Relaxed point defects in InN (Pnnm)

Each is one defect in a periodic cell, named by the atoms that it adds and removes. Nearby atoms may have rearranged, and its site needn't be the most stable one. Unless it was free, the lattice is the bulk crystal's, which may come from another functional.

One interstitial Cu atom (CuIn48N48), relaxed in r2SCAN with the lattice free:
97
Lattice="18.5199 5.7003 0 -18.5464 0.0837 7.1167 37.0927 -0.1673 0.0001" pbc="T T T"
In 11.34 0.94 0.034
In 29.89 0.907 0.027
In 17.447 1.016 0.001
N 19.612 1.023 0.004
N 25.638 1.028 0.026
N 13.385 1.678 0.005
In 23.588 1.754 0.03
In 13.476 3.858 0.03
N 23.679 3.933 0.005
N 48.519 4.417 0.026
In 44.268 4.537 0.028
N 17.452 4.588 0.004
In 19.618 4.595 0.001
In 25.725 4.671 0.034
In 32.963 0.894 1.78
In 14.417 0.978 1.782
N 22.627 1.024 1.806
N 4.081 1.107 1.757
N 28.868 1.609 1.786
N 35.004 1.629 1.779
N 10.321 1.693 1.776
N 16.458 1.713 1.783
In 20.568 1.728 1.791
In 26.694 1.704 1.768
In 2.021 1.811 1.772
In 8.148 1.788 1.794
In 28.917 3.824 1.794
In 35.043 3.8 1.772
N 39.153 3.815 1.779
N 45.29 3.835 1.786
In 10.37 3.907 1.768
In 16.497 3.884 1.791
N 20.607 3.899 1.783
N 26.743 3.919 1.776
N 32.983 4.504 1.757
In 41.194 4.55 1.78
N 14.437 4.588 1.806
In 22.647 4.633 1.782
In 29.886 0.857 3.528
In 11.343 0.991 3.535
N 7.092 1.111 3.536
In 5.042 1.837 3.532
In 32.023 3.774 3.532
N 29.973 4.5 3.536
In 25.721 4.621 3.535
In 7.178 4.755 3.528
In 17.445 1.015 3.565
N 19.608 1.02 3.569
In -1.1 1.1 3.561
N 1.066 1.107 3.558
N 25.719 1.058 3.572
N 31.932 1.595 3.558
N 13.389 1.687 3.563
In 23.647 1.747 3.567
In 13.417 3.865 3.567
N 23.676 3.924 3.563
N 5.133 4.017 3.558
N 35.999 4.505 3.558
In 38.164 4.512 3.561
N 11.345 4.554 3.572
N 17.456 4.591 3.569
In 19.619 4.597 3.565
In 14.407 0.968 5.34
N 22.652 1.027 5.34
In -4.139 1.058 5.34
N 4.092 1.12 5.34
N 10.23 1.615 5.34
N -8.195 1.682 5.339
N 16.447 1.711 5.34
In 20.589 1.728 5.34
In 26.739 1.712 5.34
N -2.095 1.794 5.34
In 2.027 1.814 5.34
In 7.856 1.995 5.34
In 29.208 3.617 5.34
In 35.037 3.798 5.34
In 10.326 3.899 5.34
In 16.475 3.884 5.34
N 20.618 3.9 5.34
N 2.066 3.985 5.34
N 26.835 3.996 5.34
N 8.167 4.097 5.34
N 32.972 4.492 5.34
N 14.412 4.585 5.34
In 22.657 4.643 5.34
In 4.111 4.721 5.34
Cu 27.792 5.656 5.34
In 17.445 1.015 7.114
N 19.608 1.02 7.11
N -11.373 1.225 7.107
N 13.389 1.687 7.116
In 23.647 1.747 7.112
In 13.417 3.865 7.112
N 23.676 3.924 7.116
N 11.345 4.554 7.107
N 17.456 4.591 7.11
In 19.619 4.597 7.114
